Relaxed structures: Pm-3m RuAl(100) on R-3 Te4O9(0001)

17 cells of RuAl(100) on 2 of Te4O9(0001), with [013] along [11-20]; the film is strained by +2.7% and −3.4% in the plane and +0.6% along its normal. The learned potential PET-MAD placed the film on the substrate, for up to three pairs of terminations. DFT then relaxed up to 6 Å on each side of the interface, with the rest of the substrate held and the rest of the film rigid, and the same atoms of each slab alone.

The interface (68 Al, 144 O, 68 Ru and 64 Te atoms), relaxed in r2SCAN+rVV10:
344
Lattice="9.2981 0 0 0 16.1047 0 0 0 43.2" pbc="T T F"
O 1.53 0.21 6.659
O 8.354 1.224 6.663
O 4.066 6.623 6.661
O 6.179 8.263 6.659
O 3.705 9.277 6.663
O 8.715 14.676 6.661
Te 3.478 0.423 6.936
Te 7.193 2.804 6.94
Te 3.279 4.831 6.937
Te 8.127 8.475 6.936
Te 2.544 10.857 6.94
Te 7.928 12.883 6.937
O 8.75 3.93 7.067
O 1.523 5.611 7.064
O 8.322 6.564 7.066
O 4.101 11.983 7.067
O 6.172 13.663 7.064
O 3.673 14.617 7.066
O 2.498 2.897 7.448
O 7.147 10.95 7.448
O 5.541 0.715 7.452
O 5.911 4.444 7.452
O 0.892 8.767 7.452
O 1.262 12.497 7.452
Te 0.001 0.003 7.782
Te 4.65 8.056 7.782
Te 0.001 5.372 8.273
Te 4.65 13.424 8.273
O 3.242 0.77 8.796
O 7.009 2.426 8.8
O 3.695 4.863 8.796
O 7.891 8.823 8.796
O 2.36 10.478 8.8
O 8.344 12.916 8.796
O 0.484 1.473 8.986
O 5.684 6.903 8.984
O 3.138 7.741 8.99
O 5.133 9.525 8.986
O 1.035 14.955 8.984
O 7.788 15.794 8.99
Te 6.106 0.572 9.269
Te 2.091 2.484 9.266
Te 5.755 5.006 9.269
Te 1.457 8.624 9.269
Te 6.74 10.536 9.266
Te 1.106 13.059 9.269
O 0.901 4.12 9.404
O 7.768 5.22 9.407
O 0.635 6.774 9.408
O 5.55 12.172 9.404
O 3.119 13.273 9.407
O 5.284 14.827 9.408
O 4.01 1.288 11.553
O 6.178 2.829 11.553
O 3.759 3.936 11.553
O 8.659 9.34 11.553
O 1.529 10.881 11.553
O 8.408 11.988 11.553
Te 8.174 3.078 11.719
Te 2.545 5.54 11.719
Te 7.877 7.487 11.719
Te 3.525 11.131 11.719
Te 7.194 13.592 11.719
Te 3.228 15.539 11.719
O 1.516 0.257 11.925
O 8.317 1.185 11.925
O 4.113 6.61 11.925
O 6.165 8.309 11.925
O 3.668 9.237 11.925
O 8.762 14.663 11.925
O 0.93 3.285 12.223
O 7.029 5.605 12.223
O 1.339 7.215 12.223
O 5.579 11.337 12.223
O 2.38 13.657 12.223
O 5.988 15.267 12.223
Te 4.649 2.684 12.669
Te 0 10.736 12.669
Te 0 0 13.106
Te 4.649 8.052 13.106
O 7.959 3.522 13.553
O 2.269 5.132 13.553
O 8.368 7.451 13.553
O 3.31 11.574 13.553
O 6.918 13.184 13.553
O 3.719 15.504 13.553
O 5.63 1.499 13.851
O 3.132 2.427 13.851
O 5.185 4.126 13.851
O 0.981 9.552 13.851
O 7.782 10.479 13.851
O 0.536 12.178 13.851
Te 1.421 3.25 14.056
Te 6.753 5.197 14.056
Te 1.124 7.658 14.056
Te 6.07 11.302 14.056
Te 2.104 13.249 14.056
Te 5.773 15.711 14.056
O 0.639 1.396 14.223
O 5.539 6.801 14.223
O 3.12 7.908 14.223
O 5.288 9.449 14.223
O 0.89 14.853 14.223
O 7.769 15.96 14.223
O 8.659 3.972 16.365
O 1.529 5.513 16.365
O 8.408 6.62 16.365
O 4.01 12.024 16.365
O 6.178 13.565 16.365
O 3.759 14.672 16.365
Te 2.545 0.172 16.532
Te 7.877 2.118 16.532
Te 3.525 5.762 16.532
Te 7.194 8.224 16.532
Te 3.228 10.171 16.532
Te 8.174 13.815 16.532
O 4.113 1.242 16.737
O 6.165 2.941 16.737
O 3.668 3.869 16.737
O 8.762 9.295 16.737
O 1.516 10.994 16.737
O 8.317 11.921 16.737
O 7.029 0.236 17.035
O 1.339 1.847 17.035
O 5.579 5.969 17.035
O 2.38 8.289 17.035
O 5.988 9.899 17.035
O 0.93 14.022 17.035
Te 0 5.368 17.482
Te 4.649 13.421 17.482
Te 4.649 2.684 17.919
Te 0 10.736 17.919
O 8.368 2.083 18.365
O 3.31 6.206 18.365
O 6.918 7.816 18.365
O 3.719 10.136 18.365
O 7.959 14.258 18.365
O 2.269 15.868 18.365
O 0.981 4.184 18.663
O 7.782 5.111 18.663
O 0.536 6.81 18.663
O 5.63 12.236 18.663
O 3.132 13.164 18.663
O 5.185 14.862 18.663
Te 1.124 2.29 18.869
Te 6.07 5.934 18.869
Te 2.104 7.881 18.869
Te 5.773 10.342 18.869
Te 1.421 13.986 18.869
Te 6.753 15.933 18.869
O 5.539 1.433 19.035
O 3.12 2.539 19.035
O 5.288 4.08 19.035
O 0.89 9.485 19.035
O 7.769 10.592 19.035
O 0.639 12.133 19.035
O 8.803 3.855 21.034
O 3.78 6.755 20.974
O 1.769 0.059 21.124
O 6.011 8.029 21.221
O 3.786 9.482 21.176
Te 3.698 0.471 21.339
O 8.7 1.186 21.338
Te 7.263 2.6 21.264
Te 3.213 4.917 21.326
Te 2.793 11.267 21.323
Te 8.062 8.142 21.364
O 8.85 14.606 21.38
O 1.469 5.748 21.463
O 4.09 14.763 21.523
Te 7.912 12.769 21.6
O 5.763 4.349 21.734
O 8.031 6.255 21.723
O 4.481 11.999 21.868
O 6.006 0.9 22.058
O 0.65 8.164 22.093
O 6.857 11.055 22.096
O 6.45 13.875 22.146
Te 4.442 8.07 22.266
O 1.943 3.358 22.359
O 2.031 12.956 22.356
Te 0.309 16.004 22.388
Te 0.022 4.97 22.474
O 1.985 10.489 22.833
Te 4.761 13.552 23.046
O 3.416 0.96 23.122
O 7.477 2.921 23.112
O 7.642 8.762 23.105
O 3.786 5.23 23.151
O 8.737 12.503 23.259
Te 5.62 4.476 23.652
Te 6.141 1.101 24.025
Te 0.589 8.659 23.957
Te 6.824 10.559 23.955
Te 2.691 2.813 24.069
Te 1.484 12.198 24.052
O 5.196 9.582 24.238
O 6.04 6.201 24.305
O 7.893 0.428 24.384
O 6.086 12.374 24.431
O 9.075 7.029 24.527
O 2.299 8.002 24.458
O 5.397 15.485 24.459
O 1.261 1.716 24.573
O 3.35 12.156 24.578
O 1.265 14.032 24.912
O 1.847 4.452 24.951
O 8.159 4.299 25.392
Al 4.905 9.087 26.132
Al 8.134 0.387 26.25
Al 0.468 4.223 26.242
Al 5.908 6.215 26.162
Al 3.016 5.164 26.337
Al 8.704 7.049 26.293
Al 2.238 7.971 26.283
Al 3.699 11.826 26.323
Al 6.403 12.75 26.255
Al 5.314 15.47 26.294
Al 1.479 1.338 26.364
Al 7.125 3.267 26.427
Al 9.267 13.768 26.358
Al 2.485 14.583 26.362
Al 4.254 2.306 26.525
Al 7.641 9.916 26.579
Al 0.993 10.86 26.578
Ru 6.222 1.338 27.607
Ru 5.096 4.279 27.564
Ru 4.052 7.078 27.596
Ru 6.734 7.996 27.644
Ru 3.436 0.381 27.678
Ru 7.84 5.193 27.742
Ru 0.243 8.892 27.718
Ru 2.961 9.906 27.685
Ru 5.656 10.864 27.709
Ru 8.379 11.876 27.721
Ru 4.503 13.685 27.699
Ru 7.28 14.612 27.651
Ru 8.958 2.301 27.82
Ru 2.34 3.242 27.809
Ru 1.257 6.129 27.773
Ru 0.686 15.617 27.781
Ru 1.817 12.739 27.888
Al 8.068 0.4 29.249
Al 4.314 2.311 29.225
Al 6.983 3.274 29.219
Al 3.214 5.191 29.206
Al 5.922 6.108 29.205
Al 2.152 8.015 29.231
Al 4.84 8.95 29.21
Al 6.447 12.758 29.233
Al 5.382 15.586 29.203
Al 1.581 1.343 29.299
Al 0.44 4.239 29.266
Al 8.623 7.071 29.251
Al 7.582 9.889 29.257
Al 0.998 10.803 29.294
Al 3.774 11.771 29.266
Al 9.168 13.723 29.282
Al 2.635 14.672 29.283
Ru 3.483 0.431 30.742
Ru 6.196 1.377 30.721
Ru 8.927 2.319 30.742
Ru 2.382 3.28 30.736
Ru 5.096 4.219 30.713
Ru 7.828 5.169 30.717
Ru 1.285 6.119 30.744
Ru 4.02 7.057 30.724
Ru 6.732 8.006 30.729
Ru 0.189 8.934 30.741
Ru 2.929 9.892 30.743
Ru 5.663 10.841 30.738
Ru 8.382 11.797 30.738
Ru 4.555 13.695 30.741
Ru 7.27 14.638 30.745
Ru 1.825 12.739 30.753
Ru 0.717 15.588 30.763
Al 8.113 0.427 32.201
Al 1.549 1.375 32.201
Al 4.284 2.322 32.201
Al 7.019 3.269 32.201
Al 0.455 4.217 32.201
Al 3.19 5.164 32.201
Al 5.925 6.111 32.201
Al 8.659 7.059 32.201
Al 2.096 8.006 32.201
Al 4.831 8.953 32.201
Al 7.566 9.901 32.201
Al 1.002 10.848 32.201
Al 3.737 11.795 32.201
Al 6.472 12.743 32.201
Al 9.206 13.69 32.201
Al 2.643 14.637 32.201
Al 5.378 15.585 32.201
Ru 3.466 0.426 33.697
Ru 6.2 1.373 33.697
Ru 8.935 2.32 33.697
Ru 2.372 3.268 33.697
Ru 5.107 4.215 33.697
Ru 7.841 5.162 33.697
Ru 1.278 6.11 33.697
Ru 4.013 7.057 33.697
Ru 6.747 8.004 33.697
Ru 0.184 8.952 33.697
Ru 2.919 9.899 33.697
Ru 5.654 10.846 33.697
Ru 8.388 11.794 33.697
Ru 1.825 12.741 33.697
Ru 4.56 13.688 33.697
Ru 7.294 14.636 33.697
Ru 0.731 15.583 33.697
Al 8.114 0.426 35.171
Al 1.551 1.373 35.171
Al 4.286 2.32 35.171
Al 7.02 3.268 35.171
Al 0.457 4.215 35.171
Al 3.192 5.162 35.171
Al 5.927 6.11 35.171
Al 8.661 7.057 35.171
Al 2.098 8.004 35.171
Al 4.833 8.952 35.171
Al 7.567 9.899 35.171
Al 1.004 10.846 35.171
Al 3.739 11.794 35.171
Al 6.474 12.741 35.171
Al 9.208 13.688 35.171
Al 2.645 14.636 35.171
Al 5.38 15.583 35.171
Ru 3.466 0.425 36.575
Ru 6.201 1.372 36.575
Ru 8.936 2.32 36.575
Ru 2.372 3.267 36.575
Ru 5.107 4.214 36.575
Ru 7.842 5.162 36.575
Ru 1.278 6.109 36.575
Ru 4.013 7.056 36.575
Ru 6.748 8.004 36.575
Ru 0.184 8.951 36.575
Ru 2.919 9.898 36.575
Ru 5.654 10.846 36.575
Ru 8.389 11.793 36.575
Ru 1.825 12.74 36.575
Ru 4.56 13.688 36.575
Ru 7.295 14.635 36.575
Ru 0.732 15.582 36.575

The strained slab of Pm-3m RuAl(100) alone (68 Al and 68 Ru atoms), relaxed in r2SCAN+rVV10:
136
Lattice="9.2981 0 0 0 16.1047 0 0 0 24" pbc="T T F"
Al 8.122 0.432 6.948
Al 1.559 1.38 6.948
Al 4.293 2.327 6.948
Al 7.028 3.275 6.948
Al 0.465 4.222 6.948
Al 3.199 5.169 6.948
Al 5.934 6.116 6.948
Al 8.669 7.064 6.948
Al 2.106 8.011 6.948
Al 4.84 8.959 6.948
Al 7.575 9.906 6.948
Al 1.012 10.853 6.948
Al 3.746 11.8 6.948
Al 6.481 12.748 6.948
Al 9.216 13.695 6.948
Al 2.652 14.643 6.948
Al 5.387 15.59 6.948
Ru 3.473 0.432 8.189
Ru 6.208 1.38 8.189
Ru 8.942 2.327 8.189
Ru 2.379 3.274 8.189
Ru 5.114 4.222 8.189
Ru 7.848 5.169 8.189
Ru 1.285 6.116 8.189
Ru 4.02 7.064 8.189
Ru 6.755 8.011 8.189
Ru 0.191 8.959 8.189
Ru 2.926 9.906 8.189
Ru 5.661 10.853 8.189
Ru 8.396 11.8 8.189
Ru 1.832 12.748 8.189
Ru 4.567 13.695 8.189
Ru 7.302 14.643 8.189
Ru 0.738 15.59 8.189
Al 8.122 0.432 9.753
Al 1.559 1.38 9.753
Al 4.293 2.327 9.753
Al 7.028 3.274 9.753
Al 0.465 4.222 9.753
Al 3.199 5.169 9.753
Al 5.934 6.116 9.753
Al 8.669 7.064 9.753
Al 2.106 8.011 9.753
Al 4.84 8.958 9.753
Al 7.575 9.906 9.753
Al 1.012 10.853 9.753
Al 3.746 11.8 9.753
Al 6.481 12.748 9.753
Al 9.216 13.695 9.753
Al 2.653 14.643 9.753
Al 5.387 15.59 9.753
Ru 3.473 0.432 11.23
Ru 6.208 1.38 11.23
Ru 8.942 2.327 11.23
Ru 2.379 3.274 11.23
Ru 5.114 4.222 11.23
Ru 7.848 5.169 11.23
Ru 1.285 6.116 11.23
Ru 4.02 7.064 11.23
Ru 6.755 8.011 11.23
Ru 0.191 8.958 11.23
Ru 2.926 9.906 11.23
Ru 5.661 10.853 11.23
Ru 8.396 11.8 11.23
Ru 1.832 12.748 11.23
Ru 4.567 13.695 11.23
Ru 7.302 14.643 11.23
Ru 0.738 15.59 11.23
Al 8.122 0.432 12.7
Al 1.558 1.38 12.7
Al 4.293 2.327 12.7
Al 7.028 3.275 12.7
Al 0.465 4.222 12.7
Al 3.199 5.169 12.7
Al 5.934 6.116 12.7
Al 8.669 7.064 12.7
Al 2.105 8.011 12.7
Al 4.84 8.959 12.7
Al 7.575 9.906 12.7
Al 1.011 10.853 12.7
Al 3.746 11.801 12.7
Al 6.481 12.748 12.7
Al 9.216 13.695 12.7
Al 2.652 14.643 12.7
Al 5.387 15.59 12.7
Ru 3.475 0.431 14.195
Ru 6.21 1.378 14.195
Ru 8.944 2.325 14.195
Ru 2.381 3.273 14.195
Ru 5.116 4.22 14.195
Ru 7.851 5.167 14.195
Ru 1.287 6.115 14.195
Ru 4.022 7.062 14.195
Ru 6.757 8.009 14.195
Ru 0.193 8.957 14.195
Ru 2.928 9.904 14.195
Ru 5.663 10.851 14.195
Ru 8.398 11.799 14.195
Ru 1.834 12.746 14.195
Ru 4.569 13.693 14.195
Ru 7.304 14.641 14.195
Ru 0.74 15.588 14.195
Al 8.124 0.431 15.67
Al 1.56 1.378 15.67
Al 4.295 2.326 15.67
Al 7.03 3.273 15.67
Al 0.466 4.22 15.67
Al 3.201 5.168 15.67
Al 5.936 6.115 15.67
Al 8.671 7.062 15.67
Al 2.107 8.01 15.67
Al 4.842 8.957 15.67
Al 7.577 9.904 15.67
Al 1.013 10.852 15.67
Al 3.748 11.799 15.67
Al 6.483 12.746 15.67
Al 9.217 13.694 15.67
Al 2.654 14.641 15.67
Al 5.389 15.588 15.67
Ru 3.475 0.43 17.074
Ru 6.21 1.377 17.074
Ru 8.945 2.325 17.074
Ru 2.381 3.272 17.074
Ru 5.116 4.22 17.074
Ru 7.851 5.167 17.074
Ru 1.288 6.114 17.074
Ru 4.022 7.062 17.074
Ru 6.757 8.009 17.074
Ru 0.194 8.956 17.074
Ru 2.929 9.904 17.074
Ru 5.663 10.851 17.074
Ru 8.398 11.798 17.074
Ru 1.835 12.746 17.074
Ru 4.569 13.693 17.074
Ru 7.304 14.64 17.074
Ru 0.741 15.588 17.074

The interface (68 Al, 144 O, 68 Ru and 64 Te atoms), relaxed in r2SCAN+rVV10:
344
Lattice="9.2981 0 0 0 16.1047 0 0 0 43.2" pbc="T T F"
O 1.53 0.21 6.744
O 8.354 1.224 6.748
O 4.066 6.623 6.746
O 6.179 8.263 6.744
O 3.705 9.277 6.748
O 8.715 14.676 6.746
Te 3.478 0.423 7.021
Te 7.193 2.804 7.024
Te 3.279 4.831 7.021
Te 8.127 8.475 7.021
Te 2.544 10.857 7.024
Te 7.928 12.883 7.021
O 1.523 5.611 7.148
O 6.172 13.663 7.148
O 8.75 3.93 7.152
O 8.322 6.564 7.151
O 4.101 11.983 7.152
O 3.673 14.617 7.151
O 5.541 0.715 7.536
O 2.498 2.897 7.532
O 5.911 4.444 7.536
O 0.892 8.767 7.536
O 7.147 10.95 7.532
O 1.262 12.497 7.536
Te 0.001 0.003 7.867
Te 4.65 8.056 7.867
Te 0.001 5.372 8.358
Te 4.65 13.424 8.358
O 3.242 0.77 8.88
O 7.009 2.426 8.884
O 3.695 4.863 8.881
O 7.891 8.823 8.88
O 2.36 10.478 8.884
O 8.344 12.916 8.881
O 0.484 1.473 9.071
O 5.684 6.903 9.069
O 3.138 7.741 9.075
O 5.133 9.525 9.071
O 1.035 14.955 9.069
O 7.788 15.794 9.075
Te 6.106 0.572 9.353
Te 2.091 2.484 9.351
Te 5.755 5.006 9.354
Te 1.457 8.624 9.353
Te 6.74 10.536 9.351
Te 1.106 13.059 9.354
O 0.901 4.12 9.489
O 7.768 5.22 9.492
O 0.635 6.774 9.492
O 5.55 12.172 9.489
O 3.119 13.273 9.492
O 5.284 14.827 9.492
O 4.01 1.288 11.637
O 6.178 2.829 11.637
O 3.759 3.936 11.637
O 8.659 9.34 11.637
O 1.529 10.881 11.637
O 8.408 11.988 11.637
Te 8.174 3.078 11.803
Te 2.545 5.54 11.803
Te 7.877 7.487 11.803
Te 3.525 11.131 11.803
Te 7.194 13.592 11.803
Te 3.228 15.539 11.803
O 1.516 0.257 12.009
O 8.317 1.185 12.009
O 4.113 6.61 12.009
O 6.165 8.309 12.009
O 3.668 9.237 12.009
O 8.762 14.663 12.009
O 0.93 3.285 12.307
O 7.029 5.605 12.307
O 1.339 7.215 12.307
O 5.579 11.337 12.307
O 2.38 13.657 12.307
O 5.988 15.267 12.307
Te 4.649 2.684 12.754
Te 0 10.736 12.754
Te 0 0 13.19
Te 4.649 8.052 13.19
O 7.959 3.522 13.637
O 2.269 5.132 13.637
O 8.368 7.451 13.637
O 3.31 11.574 13.637
O 6.918 13.184 13.637
O 3.719 15.504 13.637
O 5.63 1.499 13.935
O 3.132 2.427 13.935
O 5.185 4.126 13.935
O 0.981 9.552 13.935
O 7.782 10.479 13.935
O 0.536 12.178 13.935
Te 1.421 3.25 14.141
Te 6.753 5.197 14.141
Te 1.124 7.658 14.141
Te 6.07 11.302 14.141
Te 2.104 13.249 14.141
Te 5.773 15.711 14.141
O 0.639 1.396 14.307
O 5.539 6.801 14.307
O 3.12 7.908 14.307
O 5.288 9.449 14.307
O 0.89 14.853 14.307
O 7.769 15.96 14.307
O 8.659 3.972 16.45
O 1.529 5.513 16.45
O 8.408 6.62 16.45
O 4.01 12.024 16.45
O 6.178 13.565 16.45
O 3.759 14.672 16.45
Te 2.545 0.172 16.616
Te 7.877 2.118 16.616
Te 3.525 5.762 16.616
Te 7.194 8.224 16.616
Te 3.228 10.171 16.616
Te 8.174 13.815 16.616
O 4.113 1.242 16.822
O 6.165 2.941 16.822
O 3.668 3.869 16.822
O 8.762 9.295 16.822
O 1.516 10.994 16.822
O 8.317 11.921 16.822
O 7.029 0.236 17.119
O 1.339 1.847 17.119
O 5.579 5.969 17.119
O 2.38 8.289 17.119
O 5.988 9.899 17.119
O 0.93 14.022 17.119
Te 0 5.368 17.566
Te 4.649 13.421 17.566
Te 4.649 2.684 18.003
Te 0 10.736 18.003
O 8.368 2.083 18.45
O 3.31 6.206 18.45
O 6.918 7.816 18.45
O 3.719 10.136 18.45
O 7.959 14.258 18.45
O 2.269 15.868 18.45
O 0.981 4.184 18.747
O 7.782 5.111 18.747
O 0.536 6.81 18.747
O 5.63 12.236 18.747
O 3.132 13.164 18.747
O 5.185 14.862 18.747
Te 1.124 2.29 18.953
Te 6.07 5.934 18.953
Te 2.104 7.881 18.953
Te 5.773 10.342 18.953
Te 1.421 13.986 18.953
Te 6.753 15.933 18.953
O 5.539 1.433 19.119
O 3.12 2.539 19.119
O 5.288 4.08 19.119
O 0.89 9.485 19.119
O 7.769 10.592 19.119
O 0.639 12.133 19.119
O 6.352 14.154 21.069
O 1.389 0.389 21.188
O 8.246 1.034 21.217
O 4.045 6.614 21.224
O 4.034 9.343 21.158
Te 7.215 2.769 21.406
Te 7.744 13.044 21.359
Te 3.294 0.575 21.546
O 6.409 7.801 21.495
O 8.864 3.794 21.59
Te 3.51 4.653 21.614
O 1.718 5.345 21.617
O 3.364 14.745 21.581
O 8.603 6.555 21.701
O 9.116 14.394 21.727
Te 2.502 10.662 21.798
O 3.717 12.155 21.781
Te 8.168 8.473 22.095
O 6.044 4.369 22.203
Te 4.704 8.008 22.336
O 5.287 1.011 22.427
O 2.902 2.795 22.443
Te 9.224 0.04 22.529
O 6.719 10.211 22.477
O 1.453 8.425 22.563
Te 0.179 5.232 22.744
O 0.863 11.51 22.81
Te 4.297 13.648 22.901
O 7.336 2.37 23.241
O 7.375 12.726 23.215
O 2.842 0.49 23.442
O 3.841 5.094 23.432
O 3.118 10.122 23.527
O 7.393 15.687 23.519
O 8.229 8.353 23.948
Te 6.193 0.957 24.098
Te 5.688 4.534 24.118
Te 6.702 11.047 24.147
O 2.87 13.682 24.108
O 5.944 6.401 24.313
O 5.03 11.953 24.262
Te 2.696 2.259 24.41
O 1.382 3.758 24.36
Te 1.798 8.803 24.364
O 7.699 4.487 24.593
Te 0.598 12.169 24.682
O 1.359 6.864 24.913
O 5.712 9.398 24.901
O 5.07 15.534 24.923
O 8.946 1.446 24.999
O 3.513 8.037 25.02
Ru 4.737 2.842 25.89
O 1.046 15.14 25.949
Ru 2.501 13.374 26.141
Ru 1.05 1.164 26.232
Ru 7.567 1.805 26.231
Ru 8.544 4.956 26.188
Ru 7.023 8.574 26.25
Ru 4.203 9.607 26.245
Ru 8.628 14.176 26.2
Ru 3.679 0.119 26.258
Ru 1.803 4.119 26.303
Ru 5.586 5.995 26.313
Ru 2.929 6.54 26.265
Ru 9.257 7.526 26.336
Ru 1.426 10.373 26.308
Ru 7.95 11.417 26.295
Ru 5.069 12.263 26.303
Ru 6.479 15.093 26.318
Al 6.59 3.916 27.587
Al 5.497 1.055 27.703
Al 2.85 2.114 27.725
Al 3.877 4.708 27.734
Al 4.362 14.218 27.75
Al 1.666 15.194 27.729
Al 0.05 2.997 27.781
Al 4.946 7.74 27.843
Al 2.168 8.523 27.807
Al 8.786 9.582 27.791
Al 6.05 10.509 27.822
Al 3.244 11.476 27.753
Al 0.585 12.38 27.784
Al 6.976 13.166 27.846
Al 8.232 0.102 27.879
Al 1.065 5.794 27.94
Al 7.541 6.627 27.853
Ru 3.584 0.089 29.172
Ru 0.879 1.04 29.169
Ru 7.386 2.028 29.185
Ru 4.712 2.912 29.21
Ru 5.716 5.713 29.241
Ru 3.033 6.693 29.211
Ru 6.848 8.612 29.244
Ru 4.086 9.567 29.221
Ru 2.453 13.355 29.22
Ru 8.999 14.265 29.182
Ru 6.275 15.229 29.194
Ru 1.938 3.868 29.26
Ru 8.447 4.792 29.251
Ru 0.235 7.664 29.251
Ru 1.374 10.48 29.256
Ru 7.957 11.431 29.274
Ru 5.145 12.37 29.293
Al 8.218 0.085 30.706
Al 5.479 1.008 30.724
Al 2.761 1.957 30.722
Al 0.016 2.894 30.728
Al 3.825 4.795 30.746
Al 1.096 5.766 30.743
Al 7.642 6.704 30.747
Al 4.931 7.656 30.732
Al 2.187 8.579 30.735
Al 6.015 10.481 30.744
Al 3.258 11.441 30.748
Al 0.56 12.405 30.73
Al 7.108 13.349 30.73
Al 4.368 14.306 30.731
Al 1.636 15.245 30.709
Al 6.562 3.859 30.759
Al 8.757 9.541 30.761
Ru 3.558 0.072 32.217
Ru 0.823 1.019 32.217
Ru 7.387 1.967 32.217
Ru 4.652 2.914 32.217
Ru 1.917 3.861 32.217
Ru 8.481 4.809 32.217
Ru 5.746 5.756 32.217
Ru 3.011 6.703 32.217
Ru 0.277 7.651 32.217
Ru 6.84 8.598 32.217
Ru 4.105 9.545 32.217
Ru 1.37 10.493 32.217
Ru 7.934 11.44 32.217
Ru 5.199 12.387 32.217
Ru 2.464 13.335 32.217
Ru 9.028 14.282 32.217
Ru 6.293 15.229 32.217
Al 8.208 0.072 33.673
Al 5.473 1.02 33.673
Al 2.739 1.967 33.673
Al 0.004 2.914 33.673
Al 6.567 3.861 33.673
Al 3.833 4.809 33.673
Al 1.098 5.756 33.673
Al 7.661 6.704 33.673
Al 4.926 7.651 33.673
Al 2.192 8.598 33.673
Al 8.755 9.546 33.673
Al 6.02 10.493 33.673
Al 3.285 11.44 33.673
Al 0.551 12.387 33.673
Al 7.114 13.335 33.673
Al 4.379 14.282 33.673
Al 1.645 15.229 33.673
Ru 3.558 0.071 35.23
Ru 0.823 1.019 35.23
Ru 7.387 1.966 35.23
Ru 4.652 2.913 35.23
Ru 1.917 3.861 35.23
Ru 8.48 4.808 35.23
Ru 5.746 5.755 35.23
Ru 3.011 6.703 35.23
Ru 0.276 7.65 35.23
Ru 6.84 8.598 35.23
Ru 4.105 9.545 35.23
Ru 1.37 10.492 35.23
Ru 7.934 11.44 35.23
Ru 5.199 12.387 35.23
Ru 2.464 13.334 35.23
Ru 9.027 14.282 35.23
Ru 6.293 15.229 35.23
Al 8.207 0.075 36.507
Al 5.473 1.022 36.507
Al 2.738 1.969 36.507
Al 0.003 2.917 36.507
Al 6.567 3.864 36.507
Al 3.832 4.811 36.507
Al 1.097 5.759 36.507
Al 7.66 6.706 36.507
Al 4.926 7.653 36.507
Al 2.191 8.601 36.507
Al 8.754 9.548 36.507
Al 6.02 10.495 36.507
Al 3.285 11.443 36.507
Al 0.55 12.39 36.507
Al 7.114 13.337 36.507
Al 4.379 14.285 36.507
Al 1.644 15.232 36.507

The strained slab of Pm-3m RuAl(100) alone (68 Al and 68 Ru atoms), relaxed in r2SCAN+rVV10:
136
Lattice="9.2981 0 0 0 16.1047 0 0 0 24" pbc="T T F"
Ru 1.096 1.121 6.936
Ru 7.106 1.693 6.921
Ru 4.912 3.04 6.925
Ru 1.634 3.616 6.928
Ru 8.748 4.953 6.927
Ru 5.47 5.532 6.927
Ru 3.276 6.875 6.92
Ru 9.286 7.448 6.937
Ru 7.069 8.782 6.906
Ru 3.882 9.354 6.944
Ru 1.548 10.603 6.902
Ru 8.823 14.063 6.898
Ru 6.504 15.316 6.945
Ru 3.309 15.882 6.908
Ru 7.589 11.449 6.972
Ru 5.2 12.334 6.984
Ru 2.781 13.24 6.974
Al 8.332 0.029 8.391
Al 5.331 0.906 8.409
Al 2.87 1.953 8.394
Al 9.158 2.798 8.401
Al 6.689 3.855 8.4
Al 3.693 4.712 8.4
Al 1.223 5.771 8.4
Al 7.51 6.615 8.394
Al 5.05 7.663 8.411
Al 2.051 8.542 8.388
Al 8.846 9.6 8.361
Al 5.892 10.373 8.449
Al 0.545 12.338 8.369
Al 4.489 14.291 8.448
Al 1.529 15.073 8.363
Al 3.303 11.339 8.476
Al 7.078 13.339 8.486
Ru 0.868 0.98 9.825
Ru 7.34 1.875 9.833
Ru 4.686 2.892 9.837
Ru 1.863 3.777 9.829
Ru 8.518 4.791 9.829
Ru 5.695 5.676 9.837
Ru 3.041 6.694 9.832
Ru 0.215 7.589 9.822
Ru 7.894 11.388 9.83
Ru 2.487 13.285 9.833
Ru 3.499 16.093 9.847
Ru 6.882 8.577 9.851
Ru 4.061 9.446 9.881
Ru 1.366 10.466 9.86
Ru 5.191 12.335 9.869
Ru 9.015 14.207 9.862
Ru 6.318 15.229 9.881
Al 8.234 0.034 11.347
Al 2.749 1.929 11.345
Al 9.271 2.849 11.338
Al 6.585 3.818 11.341
Al 3.796 4.75 11.341
Al 1.11 5.72 11.338
Al 7.632 6.638 11.345
Al 2.147 8.535 11.346
Al 0.542 12.336 11.345
Al 5.439 0.972 11.357
Al 4.941 7.597 11.357
Al 8.759 9.51 11.353
Al 6.001 10.434 11.356
Al 3.275 11.389 11.362
Al 7.105 13.284 11.363
Al 4.381 14.238 11.356
Al 1.623 15.164 11.354
Ru 3.55 0.021 12.819
Ru 0.815 0.969 12.819
Ru 7.378 1.916 12.819
Ru 4.644 2.863 12.819
Ru 1.909 3.811 12.819
Ru 8.472 4.758 12.819
Ru 5.738 5.705 12.819
Ru 3.003 6.653 12.819
Ru 0.268 7.6 12.819
Ru 6.832 8.547 12.819
Ru 4.097 9.495 12.819
Ru 1.362 10.442 12.819
Ru 7.925 11.389 12.819
Ru 5.191 12.337 12.819
Ru 2.456 13.284 12.819
Ru 9.019 14.231 12.819
Ru 6.285 15.179 12.819
Al 8.2 0.021 14.276
Al 5.465 0.969 14.276
Al 2.73 1.916 14.276
Al 9.293 2.863 14.276
Al 6.559 3.811 14.276
Al 3.824 4.758 14.276
Al 1.089 5.705 14.276
Al 7.653 6.653 14.276
Al 4.918 7.6 14.276
Al 2.183 8.547 14.276
Al 8.747 9.495 14.276
Al 6.012 10.442 14.276
Al 3.277 11.389 14.276
Al 0.542 12.337 14.276
Al 7.106 13.284 14.276
Al 4.371 14.231 14.276
Al 1.636 15.179 14.276
Ru 3.55 0.021 15.832
Ru 0.815 0.968 15.832
Ru 7.378 1.915 15.832
Ru 4.643 2.863 15.832
Ru 1.909 3.81 15.832
Ru 8.472 4.758 15.832
Ru 5.737 5.705 15.832
Ru 3.003 6.652 15.832
Ru 0.268 7.599 15.832
Ru 6.831 8.547 15.832
Ru 4.096 9.494 15.832
Ru 1.362 10.441 15.832
Ru 7.925 11.389 15.832
Ru 5.19 12.336 15.832
Ru 2.456 13.284 15.832
Ru 9.019 14.231 15.832
Ru 6.284 15.178 15.832
Al 8.199 0.024 17.11
Al 5.464 0.971 17.11
Al 2.73 1.919 17.11
Al 9.293 2.866 17.11
Al 6.558 3.813 17.11
Al 3.823 4.761 17.11
Al 1.089 5.708 17.11
Al 7.652 6.655 17.11
Al 4.917 7.603 17.11
Al 2.183 8.55 17.11
Al 8.746 9.497 17.11
Al 6.011 10.445 17.11
Al 3.277 11.392 17.11
Al 0.542 12.339 17.11
Al 7.105 13.287 17.11
Al 4.37 14.234 17.11
Al 1.636 15.181 17.11
